Relaxed structures from a DFT study of the gas-phase silylation Ru(EtCp)(dmpd) + SiH4 → Ru(SiH3)(dmpd) + EtCpH; EtCpH: 1-ethylcyclopentadiene, dmpd: 2,4-dimethylpentadienyl

They can include metastable forms and fragments. Learned potentials proposed many of the starting structures.

A free molecule (7 C, 14 H, 1 Ru and 1 Si atoms, singlet), relaxed in ωB97X-D3(BJ):
23
pbc="F F F"
Ru -0.278 0.172 0.84
C -1.218 -1.009 -0.551
H -1.963 -1.73 -0.191
H -1.569 -0.451 -1.424
C 0.151 -1.467 -0.443
C 0.422 -2.879 0.029
H 1.439 -2.998 0.429
H -0.298 -3.166 0.812
H 0.289 -3.586 -0.806
C 1.261 -0.586 -0.603
H 2.257 -1.006 -0.429
C 1.147 0.835 -0.588
C -0.129 1.509 -0.711
H -0.097 2.578 -0.465
H -0.815 1.294 -1.535
C 2.381 1.647 -0.257
H 2.132 2.452 0.452
H 2.769 2.129 -1.169
H 3.181 1.031 0.18
Si -2.361 1.123 1.484
H -3.26 1.433 0.326
H -2.248 2.422 2.233
H -3.193 0.253 2.386

The products' complex (14 C, 24 H, 1 Ru and 1 Si atoms, singlet), relaxed in ωB97X-D3(BJ):
40
pbc="F F F"
Ru -0.237 -0.306 -0.337
C -1.226 -0.802 -2.201
H -2.015 -1.562 -2.207
H -1.485 0.091 -2.769
C 0.109 -1.311 -2.22
C 0.351 -2.795 -2.362
H 1.331 -3.098 -1.965
H -0.431 -3.361 -1.835
H 0.309 -3.082 -3.426
C 1.232 -0.454 -1.99
H 2.209 -0.948 -1.952
C 1.195 0.888 -1.5
C -0.033 1.606 -1.354
H 0.039 2.542 -0.791
H -0.748 1.663 -2.174
C 2.492 1.481 -0.998
H 2.943 2.103 -1.789
H 3.221 0.708 -0.714
H 2.313 2.13 -0.13
C 0.791 2.403 2.327
H 0.681 3.3 2.956
H 0.723 2.722 1.277
H 1.804 2.003 2.497
C -0.291 1.379 2.65
H -1.285 1.824 2.487
H -0.252 1.124 3.726
C -0.22 0.083 1.888
C 0.978 -0.546 1.444
H 1.985 -0.13 1.47
C 0.607 -1.821 0.897
H 1.287 -2.546 0.45
C -0.817 -1.916 1.005
H -1.375 -2.803 0.697
C -1.234 -1.027 2.167
H -1.085 -1.491 3.165
Si -2.453 0.501 -0.16
H -2.947 1.272 -1.344
H -2.277 -0.683 2.115
H -2.712 1.439 0.979
H -3.477 -0.578 0.021
